Relaxed point defects in Rb6SnI8 (R-3)

Each is one defect in a periodic cell, named by the atoms that it adds and removes. Nearby atoms may have rearranged, and its site needn't be the most stable one. Unless it was free, the lattice is the bulk crystal's, which may come from another functional.

Te in place of one I atom (I31Rb24Sn4Te, charge -1), loosely relaxed in r2SCAN+rVV10:
60
Lattice="0 12.2764 7.0798 10.6317 -6.1382 7.0798 10.6317 6.1382 -7.0798" pbc="T T T"
I 11.977 2.224 -1.868
I 6.541 6.885 -1.807
I 13.358 9.277 -1.825
Rb 8.631 3.695 -1.656
Rb 13.715 5.654 -1.665
Rb 9.528 9.026 -1.731
I 5.317 3.04 -0.169
I 15.9 3.101 -0.215
I 10.615 12.215 -0.152
Sn 5.33 9.206 -0.005
Sn 15.96 9.198 0.013
I 10.622 6.122 0.209
Sn 21.123 0.275 0.255
Rb 17.09 0.189 1.649
Rb 12.847 3.563 1.647
Rb 12.55 14.788 1.575
Rb 6.434 0.111 1.681
Rb 2.174 3.565 1.655
Rb 7.287 5.494 1.67
Rb 17.986 5.457 1.67
Rb 11.757 9.317 1.651
Rb 7.522 12.78 1.669
I 13.257 -0.065 1.803
I 9.384 2.293 1.832
Te 20.033 2.319 1.825
I 3.954 6.955 1.801
I 14.606 6.957 1.838
I 7.944 9.116 1.834
I 14.681 11.525 1.81
I 2.703 -0.055 1.897
I 9.169 16.138 1.902
I 1.35 9.751 5.12
I 12.043 -3.84 5.197
I 13.348 3.146 5.224
I 11.884 9.961 5.234
I 18.582 12.373 5.213
I 6.583 0.763 5.268
I 6.7 5.307 5.251
I 17.344 5.304 5.257
I 7.981 12.332 5.269
Rb 13.738 -0.515 5.395
Rb 9.515 2.952 5.412
Rb 3.326 6.75 5.396
Rb 13.988 6.771 5.411
Rb 8.417 8.707 5.416
Rb 14.831 12.163 5.392
Rb 8.672 -2.464 5.45
Rb 19.142 8.781 5.457
Rb 4.07 12.09 5.454
I 10.644 6.143 6.88
Sn 10.626 12.273 7.061
I 10.652 0.055 7.204
I 15.952 9.227 7.23
I 5.335 9.178 7.282
Rb 11.774 3.207 8.72
Rb 12.629 8.578 8.74
Rb 7.54 6.617 8.759
I 7.944 2.973 8.924
I 14.713 5.395 8.899
I 9.279 10.044 8.916

Te in place of one I atom (I31Rb24Sn4Te, charge +1), relaxed in r2SCAN+rVV10:
60
Lattice="0 12.2764 7.0798 10.6317 -6.1382 7.0798 10.6317 6.1382 -7.0798" pbc="T T T"
Te 9.684 7.843 -5.06
I 9.464 4.682 -4.974
I 12.011 2.256 -1.882
I 6.599 7.03 -1.876
Rb 13.639 5.687 -1.762
Rb 9.509 9.252 -1.652
I 13.298 9.319 -1.718
Rb 8.735 3.731 -1.604
I 5.452 3.034 -0.401
I 15.875 3.097 -0.256
I 10.563 12.404 -0.078
Sn 10.651 0.029 -0.02
I 10.559 6.253 0.176
Rb 6.539 0.092 1.585
Rb 16.954 0.23 1.616
Rb 12.761 3.644 1.623
Rb 7.217 5.567 1.593
Rb 12.672 14.753 1.626
I 2.864 -0.169 1.681
Rb 17.402 5.577 1.744
I 3.706 6.906 1.701
Rb 11.613 9.467 1.718
Rb 7.468 12.816 1.676
I 13.258 0 1.811
I 9.361 2.355 1.811
Rb 2.76 3.327 1.825
I 14.321 7.109 1.817
I 7.79 9.178 1.822
I 14.719 11.499 1.797
I 1.376 9.805 5.117
I 6.601 0.759 5.214
I 13.184 3.119 5.224
I 6.612 5.306 5.177
I 8.09 12.358 5.187
I 18.744 12.384 5.212
I 12.057 -3.584 5.272
Rb 13.912 -0.451 5.324
Rb 9.44 3.123 5.295
I 17.239 5.338 5.298
Rb 19.112 8.753 5.305
I 11.93 10.022 5.275
Rb 4.276 12.063 5.317
Rb 8.526 -2.452 5.37
Rb 3.3 6.771 5.353
Rb 13.934 6.837 5.395
Rb 8.448 8.741 5.374
Rb 14.863 12.167 5.354
I 10.631 6.229 6.856
Sn 5.286 3.096 7.05
Sn 15.875 3.099 7.043
I 5.389 9.139 7.2
I 16.067 9.281 7.239
I 10.106 -1.565 8.726
Rb 11.774 3.385 8.71
Rb 7.557 6.587 8.709
Rb 12.677 8.659 8.732
I 8.115 2.842 8.766
I 14.664 5.475 8.84
I 9.317 10.059 8.913
Sn 10.895 6.298 13.897

Te in place of one I atom (I31Rb24Sn4Te, charge +3), relaxed in r2SCAN+rVV10:
60
Lattice="0 12.2764 7.0798 10.6317 -6.1382 7.0798 10.6317 6.1382 -7.0798" pbc="T T T"
Te 9.322 6.947 -4.755
I 7.163 7.087 -2.497
I 12.017 2.26 -1.81
Rb 13.673 5.709 -1.72
I 13.367 9.372 -1.699
Rb 8.8 3.734 -1.602
Rb 9.696 9.446 -1.52
I 5.458 3.178 -0.465
I 15.907 3.04 -0.305
I 10.67 12.656 -0.163
I 10.611 6.33 0.15
Rb 16.657 -0.022 1.337
I 2.713 0.022 1.635
Rb 6.506 0.195 1.579
Rb 12.787 3.649 1.618
Rb 7.327 5.604 1.65
Rb 7.541 12.855 1.644
Rb 17.454 5.565 1.698
I 7.877 9.251 1.741
Rb 11.689 9.566 1.714
I 9.366 2.374 1.792
I 3.793 7.045 1.77
I 14.379 7.139 1.771
I 14.752 11.564 1.806
Rb 12.797 14.791 1.799
I 13.125 -0.072 1.887
Rb 2.871 3.575 1.885
I 20.503 3.704 1.91
I 9.235 16.262 1.897
I 6.566 0.816 5.219
I 6.646 5.349 5.2
I 8.055 12.402 5.159
Rb 8.464 -2.32 5.284
Rb 14.147 -0.3 5.291
Rb 9.473 3.116 5.285
I 13.251 3.162 5.273
I 17.28 5.363 5.303
Rb 13.834 6.792 5.289
Rb 8.403 8.733 5.345
Rb 18.949 8.774 5.293
I 11.826 9.984 5.268
Rb 14.697 12.104 5.33
Rb 4.375 12.221 5.27
I 18.908 12.438 5.302
I 11.979 -3.722 5.401
Rb 3.379 6.843 5.402
I 1.16 10.351 5.422
Sn 10.827 -5.862 6.939
I 10.628 6.186 6.921
Sn 15.975 3.193 7.026
Sn 10.575 12.299 7.042
Sn 5.34 3.121 7.085
I 15.886 9.103 7.144
I 5.303 9.29 7.177
Rb 7.543 6.625 8.712
Rb 12.583 8.615 8.713
I 8.178 2.809 8.787
Rb 11.767 3.383 8.797
I 14.779 5.298 8.774
I 9.247 10.035 8.881

Te in place of one I atom (I31Rb24Sn4Te, atomic moments summing to 0.6 μB), loosely relaxed in r2SCAN+rVV10:
60
Lattice="0 12.2764 7.0798 10.6317 -6.1382 7.0798 10.6317 6.1382 -7.0798" pbc="T T T"
I 11.997 2.211 -1.853
I 6.592 6.915 -1.878
I 13.339 9.282 -1.759
Rb 8.676 3.684 -1.678
Rb 13.697 5.642 -1.683
Rb 9.537 9.098 -1.747
I 5.385 3.035 -0.266
I 15.874 3.069 -0.225
I 10.617 12.273 -0.168
Sn 15.946 9.196 0.025
I 10.614 6.16 0.155
Rb 6.454 0.107 1.638
Rb 17.105 0.219 1.612
Te 20.215 2.594 1.64
Rb 7.315 5.501 1.648
Rb 12.575 14.767 1.625
Rb 12.804 3.564 1.674
Rb 17.763 5.472 1.686
Rb 11.719 9.352 1.672
Rb 7.539 12.821 1.679
I 2.677 -0.061 1.818
I 13.27 -0.079 1.829
I 9.379 2.288 1.85
Rb 2.515 3.521 1.775
I 3.945 6.949 1.809
I 14.504 6.974 1.838
I 7.912 9.142 1.805
I 14.708 11.503 1.816
I 9.245 16.29 1.882
I 12.018 -3.874 5.21
I 6.541 0.733 5.236
I 6.681 5.254 5.237
I 1.293 9.929 5.225
I 8.028 12.318 5.244
I 18.639 12.373 5.229
Rb 8.522 -2.454 5.275
I 13.26 3.075 5.275
I 17.315 5.301 5.269
I 11.882 9.945 5.254
Rb 13.734 -0.54 5.428
Rb 13.963 6.744 5.422
Rb 3.326 6.792 5.411
Rb 8.416 8.674 5.39
Rb 19.106 8.763 5.449
Rb 4.179 12.098 5.403
Rb 14.825 12.123 5.391
Rb 9.506 2.842 5.466
I 10.633 6.1 6.885
Sn 10.619 -5.881 7.138
Sn 15.957 3.063 7.06
Sn 10.645 12.266 7.069
I 15.962 9.226 7.25
I 5.339 9.177 7.276
I 10.574 -0.347 7.49
Rb 7.549 6.586 8.731
Rb 12.633 8.561 8.717
Rb 11.761 3.182 8.792
I 7.977 2.922 8.917
I 14.72 5.371 8.89
I 9.278 10.006 8.857

Te in place of one I atom (I31Rb24Sn4Te, charge +2, atomic moments summing to 0.7 μB), relaxed in r2SCAN+rVV10:
60
Lattice="0 12.2764 7.0798 10.6317 -6.1382 7.0798 10.6317 6.1382 -7.0798" pbc="T T T"
Te 9.558 7.378 -4.886
I 6.7 7.076 -1.971
I 12.007 2.277 -1.851
Rb 13.662 5.708 -1.743
I 13.303 9.354 -1.689
Rb 8.765 3.78 -1.637
Rb 9.565 9.308 -1.568
I 5.466 3.101 -0.425
I 15.904 3.049 -0.276
I 10.629 12.495 -0.12
Sn 10.625 0.041 -0.026
I 10.601 6.278 0.178
I 2.789 -0.127 1.612
Rb 6.534 0.145 1.572
Rb 16.809 0.098 1.574
Rb 12.796 3.632 1.612
Rb 7.257 5.615 1.568
Rb 17.409 5.579 1.719
I 3.735 6.972 1.72
Rb 11.644 9.526 1.722
Rb 7.505 12.863 1.658
Rb 12.75 14.731 1.723
I 13.211 -0.022 1.835
I 9.364 2.384 1.768
I 20.611 4.084 1.847
I 14.342 7.138 1.79
I 7.825 9.223 1.804
I 14.746 11.531 1.807
Rb 2.877 3.424 1.889
I 9.386 16.544 1.912
I 6.57 0.802 5.195
I 13.217 3.149 5.226
Rb 9.444 3.164 5.247
I 6.607 5.343 5.166
I 8.097 12.382 5.17
Rb 8.477 -2.39 5.311
Rb 13.968 -0.437 5.318
I 17.258 5.362 5.291
Rb 19.03 8.73 5.272
I 11.878 10.019 5.265
I 1.282 10.106 5.265
Rb 4.361 12.141 5.287
I 18.88 12.382 5.274
I 12.008 -3.704 5.376
Rb 3.323 6.845 5.371
Rb 13.909 6.815 5.366
Rb 8.426 8.754 5.36
Rb 14.782 12.137 5.354
I 10.617 6.24 6.847
Sn 15.922 3.137 7.011
Sn 5.301 3.12 7.055
I 5.38 9.203 7.203
I 15.975 9.229 7.169
I 8.136 2.85 8.741
Rb 11.781 3.431 8.709
Rb 7.565 6.609 8.699
Rb 12.644 8.631 8.726
I 14.711 5.448 8.825
I 9.291 10.054 8.888
Sn 10.86 6.283 13.975

One interstitial H atom (HI32Rb24Sn4, charge +1), loosely relaxed in r2SCAN+rVV10:
61
Lattice="0 12.2764 7.0798 10.6317 -6.1382 7.0798 10.6317 6.1382 -7.0798" pbc="T T T"
I 6.6 6.942 -1.864
I 12.036 2.226 -1.796
Rb 8.72 3.716 -1.67
I 13.307 9.271 -1.745
Rb 13.733 5.617 -1.635
Rb 9.495 9.134 -1.536
I 5.422 3.046 -0.243
I 10.621 12.328 -0.183
I 15.94 3.029 -0.144
Sn 10.644 -0.002 0.02
Sn 15.931 9.204 0.016
I 10.628 6.176 0.208
Rb 6.47 0.103 1.661
Rb 17.042 0.081 1.66
Rb 12.823 3.561 1.711
Rb 7.3 5.533 1.651
Rb 17.699 5.52 1.733
Rb 11.691 9.392 1.729
Rb 7.528 12.809 1.695
Rb 12.636 14.673 1.723
I 2.648 -0.135 1.832
I 9.372 2.316 1.843
Rb 2.548 3.437 1.781
I 3.858 6.942 1.824
I 7.853 9.154 1.846
I 14.712 11.483 1.834
I 9.292 16.237 1.826
I 13.267 -0.08 1.864
I 20.086 2.535 1.904
I 14.486 7.014 1.86
I 6.625 5.294 5.232
I 8.062 12.348 5.246
I 11.998 -3.833 5.328
Rb 8.519 -2.499 5.289
I 6.595 0.727 5.272
I 13.186 3.04 5.327
I 17.266 5.288 5.291
I 1.241 10.029 5.3
I 11.873 9.959 5.293
I 18.677 12.325 5.256
Rb 13.836 -0.554 5.401
Rb 9.45 3.008 5.374
Rb 13.912 6.742 5.435
Rb 3.314 6.771 5.426
Rb 8.396 8.714 5.413
Rb 19.005 8.696 5.4
Rb 14.824 12.106 5.417
Rb 4.247 12.16 5.405
I 10.599 6.153 6.907
Sn 0.061 12.226 7.034
Sn 15.909 3.058 7.092
I 5.305 9.198 7.255
I 15.932 9.186 7.256
I 10.598 -0.284 7.475
H 10.057 -1.915 8.187
Rb 7.511 6.61 8.736
Rb 11.75 3.316 8.795
Rb 12.611 8.579 8.79
I 8.017 2.93 8.874
I 14.695 5.383 8.919
I 9.254 10.011 8.894

One interstitial H atom (HI32Rb24Sn4, charge -1), relaxed in r2SCAN+rVV10:
61
Lattice="0 12.2764 7.0798 10.6317 -6.1382 7.0798 10.6317 6.1382 -7.0798" pbc="T T T"
I 11.857 2.29 -1.859
Rb 8.14 3.507 -1.851
I 6.597 6.863 -1.868
I 13.303 9.287 -1.788
Rb 13.684 5.631 -1.683
Rb 9.472 9.08 -1.641
I 15.937 3.055 -0.18
I 10.603 12.295 -0.162
Sn 0.036 0.016 -0.006
Sn 15.938 9.206 -0.002
I 10.592 6.121 0.15
I 5.287 3.084 0.384
Rb 17.038 -0.064 1.629
Rb 12.811 3.553 1.621
Rb 12.627 14.739 1.646
Rb 6.5 0.004 1.727
Rb 17.912 5.492 1.666
Rb 7.37 5.619 1.702
Rb 11.715 9.362 1.68
I 2.625 -0.064 1.842
I 13.351 -0.036 1.849
I 9.384 2.278 1.833
Rb 2.078 3.586 1.762
I 3.936 6.986 1.841
I 14.547 6.965 1.794
I 14.698 11.53 1.8
Rb 7.212 13.066 1.809
I 9.301 16.177 1.771
I 19.928 2.273 1.86
I 7.893 9.274 1.854
H 5.436 14.658 3.536
I 13.31 3.047 5.207
I 17.297 5.299 5.234
I 1.378 10.073 5.227
I 18.681 12.362 5.225
I 11.983 -3.839 5.313
I 6.549 0.744 5.272
I 6.699 5.299 5.258
Rb 13.888 6.692 5.346
I 11.901 9.95 5.262
I 8.101 12.21 5.34
Rb 14.744 12.28 5.332
Rb 4.378 12.52 5.268
Rb 8.644 -2.446 5.423
Rb 13.88 -0.656 5.431
Rb 9.517 2.93 5.407
Rb 3.342 6.803 5.41
Rb 8.465 8.65 5.429
Rb 19.206 8.697 5.36
I 15.979 9.254 6.689
Sn 15.937 3.06 7.045
I 10.675 6.143 6.95
Sn 10.664 12.236 7.111
I 10.636 -0.002 7.242
I 5.335 9.233 7.234
Rb 11.722 3.162 8.734
Rb 7.558 6.644 8.745
I 14.64 5.261 8.808
I 7.934 2.983 8.897
Rb 13.175 8.629 8.95
I 9.433 9.955 8.945

One interstitial H atom (HI32Rb24Sn4, atomic moments summing to 0.5 μB), loosely relaxed in r2SCAN+rVV10:
61
Lattice="0 12.2764 7.0798 10.6317 -6.1382 7.0798 10.6317 6.1382 -7.0798" pbc="T T T"
I 12.003 2.216 -1.823
I 6.582 6.909 -1.838
Rb 9.531 9.119 -1.754
I 13.346 9.263 -1.823
Rb 8.646 3.697 -1.667
Rb 13.732 5.623 -1.671
I 15.939 3.047 -0.172
I 5.306 3.05 -0.172
I 10.634 12.258 -0.158
Sn 10.626 -0.006 0.011
Sn 5.308 9.195 0.004
Sn 15.954 9.19 0
Sn 10.627 18.358 -0.029
I 10.627 6.162 0.144
Rb 6.431 0.129 1.668
Rb 17.066 0.097 1.658
Rb 2.211 3.544 1.683
Rb 12.837 3.566 1.661
Rb 7.289 5.506 1.656
Rb 17.899 5.471 1.686
Rb 11.741 9.321 1.661
Rb 7.53 12.761 1.679
Rb 12.619 14.691 1.675
I 2.604 -0.097 1.822
I 13.258 -0.08 1.834
I 19.983 2.198 1.759
I 9.372 2.318 1.826
I 3.918 6.952 1.824
I 14.566 6.958 1.823
I 7.924 9.124 1.814
I 14.701 11.488 1.827
I 9.26 16.145 1.822
H 20.776 4.964 2.457
I 11.99 -3.926 5.249
I 6.68 5.293 5.248
I 1.261 9.907 5.234
I 18.629 12.295 5.238
I 6.575 0.732 5.266
I 13.298 3.11 5.255
I 17.291 5.287 5.264
I 11.865 9.967 5.259
I 8.006 12.345 5.267
Rb 8.622 -2.477 5.4
Rb 13.743 -0.525 5.425
Rb 9.503 2.936 5.419
Rb 3.326 6.75 5.417
Rb 13.949 6.755 5.411
Rb 8.405 8.705 5.41
Rb 19.054 8.661 5.405
Rb 4.185 12.123 5.416
Rb 14.821 12.116 5.415
I 10.628 6.135 6.908
I 10.623 -0.021 7.243
I 15.949 9.189 7.248
I 5.311 9.196 7.26
Rb 11.75 3.206 8.745
Rb 7.53 6.617 8.742
Rb 12.612 8.569 8.745
I 7.953 2.969 8.898
I 14.691 5.366 8.903
I 9.252 10.028 8.909
